Relaxed surfaces of HfMoN2 (P4/mmm)

Miller indices refer to the conventional cell with roughly a = 3.1 Å, c = 4.5 Å. A slab's termination, or an adsorbate's site, needn't be the most stable one. Unless it was free, the lattice is the bulk crystal's, which may come from another functional.

A (110) slab (6 Hf, 6 Mo and 12 N atoms), relaxed in r2SCAN with the first 8 atoms held:
24
Lattice="4.4511 0 0 0 4.4611 0 0 0 26.1277" pbc="T T F"
N 0 0 11.951
Hf 2.226 0 11.951
Mo 0 2.231 11.951
N 2.226 2.231 11.951
Hf 0 0 14.177
N 2.226 0 14.177
N 0 2.231 14.177
Mo 2.226 2.231 14.177
N 2.226 2.231 7.302
N 0 0 7.462
Hf 2.226 0 7.552
Mo 0 2.231 7.755
Mo 2.226 2.231 9.591
Hf 0 0 9.736
N 2.226 0 9.673
N 0 2.231 9.791
N 2.226 2.231 16.337
Hf 2.226 0 16.392
N 0 0 16.455
Mo 0 2.231 16.537
Mo 2.226 2.231 18.372
Hf 0 0 18.576
N 2.226 0 18.666
N 0 2.231 18.825

A (001) slab (6 Hf, 6 Mo and 12 N atoms), relaxed in r2SCAN with the first 8 atoms held:
24
Lattice="4.4511 0 0 0 4.4511 0 0 0 26.1529" pbc="T T F"
Hf 0 0 11.961
N 2.226 0 11.961
N 0 2.226 11.961
Hf 2.226 2.226 11.961
N 0 0 14.192
Mo 2.226 0 14.192
Mo 0 2.226 14.192
N 2.226 2.226 14.192
N 2.226 0 7.399
N 0 2.226 7.399
Hf 0 0 7.669
Hf 2.226 2.226 7.669
N 0 0 9.742
Mo 2.226 0 9.719
Mo 0 2.226 9.719
N 2.226 2.226 9.742
N 2.226 0 16.386
N 0 2.226 16.386
Hf 0 0 16.456
Hf 2.226 2.226 16.456
Mo 2.226 0 18.499
Mo 0 2.226 18.499
N 0 0 18.742
N 2.226 2.226 18.742

A (210) slab (16 Hf, 16 Mo and 32 N atoms), relaxed in r2SCAN with the first 24 atoms held:
64
Lattice="4.4611 0 0 0 14.0756 0 0 0 25.5567" pbc="T T F"
N 0 3.519 11.019
Mo 2.231 3.519 11.019
N 0 10.557 11.019
Mo 2.231 10.557 11.019
Hf 0 1.408 11.723
N 2.231 1.408 11.723
Hf 0 8.445 11.723
N 2.231 8.445 11.723
N 0 6.334 12.426
Mo 2.231 6.334 12.426
N 0 13.372 12.426
Mo 2.231 13.372 12.426
Hf 0 4.223 13.13
N 2.231 4.223 13.13
Hf 0 11.26 13.13
N 2.231 11.26 13.13
N 0 2.111 13.834
Mo 2.231 2.111 13.834
N 0 9.149 13.834
Mo 2.231 9.149 13.834
Hf 0 0 14.538
N 2.231 0 14.538
Hf 0 7.038 14.538
N 2.231 7.038 14.538
N 2.231 6.726 7.32
N 2.231 13.764 7.32
Hf 0 6.791 7.557
Hf 0 13.829 7.557
N 0 4.879 8.246
N 0 11.917 8.246
Mo 2.231 4.904 8.556
Mo 2.231 11.942 8.556
N 2.231 2.823 8.937
N 2.231 9.861 8.937
Hf 0 2.871 9.004
Hf 0 9.909 9.004
Mo 2.231 0.753 9.096
Mo 2.231 7.791 9.096
N 0 0.687 9.528
N 0 7.725 9.528
N 2.231 6.113 10.316
N 2.231 13.151 10.316
Hf 0 5.67 10.383
Hf 0 12.708 10.383
N 0 4.928 15.256
Mo 2.231 4.938 15.316
N 0 11.966 15.256
Mo 2.231 11.976 15.316
N 2.231 2.706 16.036
N 2.231 9.744 16.036
Hf 0 2.766 16.062
Hf 0 9.804 16.062
Mo 2.231 0.348 16.58
N 0 0.691 16.605
Mo 2.231 7.385 16.58
N 0 7.729 16.605
Hf 0 5.689 17.342
Hf 0 12.727 17.342
Mo 2.231 3.902 17.728
Mo 2.231 10.94 17.728
N 0 3.679 17.948
N 2.231 5.866 17.928
N 0 10.717 17.948
N 2.231 12.904 17.928

A (100) slab (8 Hf, 8 Mo and 16 N atoms, net moment 1 μB), relaxed in r2SCAN with the first 12 atoms held:
32
Lattice="4.4611 0 0 0 6.2948 0 0 0 27.5896" pbc="T T F"
Hf 0 0 12.221
N 2.231 0 12.221
Hf 0 3.147 12.221
N 2.231 3.147 12.221
N 0 1.574 13.795
Mo 2.231 1.574 13.795
N 0 4.721 13.795
Mo 2.231 4.721 13.795
Hf 0 0 15.368
N 2.231 0 15.368
Hf 0 3.147 15.368
N 2.231 3.147 15.368
N 0 4.721 7.664
Mo 2.231 4.721 8.014
N 2.231 0.143 9.056
N 2.231 3.004 9.056
Hf 0 3.163 9.089
Hf 0 6.279 9.089
Mo 2.231 4.721 10.5
N 0 4.721 10.647
N 0 1.574 10.673
Mo 2.231 1.574 10.68
N 0 1.574 16.946
N 0 4.721 16.911
Mo 2.231 4.721 16.932
Mo 2.231 1.574 17.086
Hf 0 0.021 18.495
Hf 0 3.126 18.495
N 2.231 3.289 18.539
N 2.231 6.153 18.539
Mo 2.231 1.574 19.583
N 0 1.574 19.929
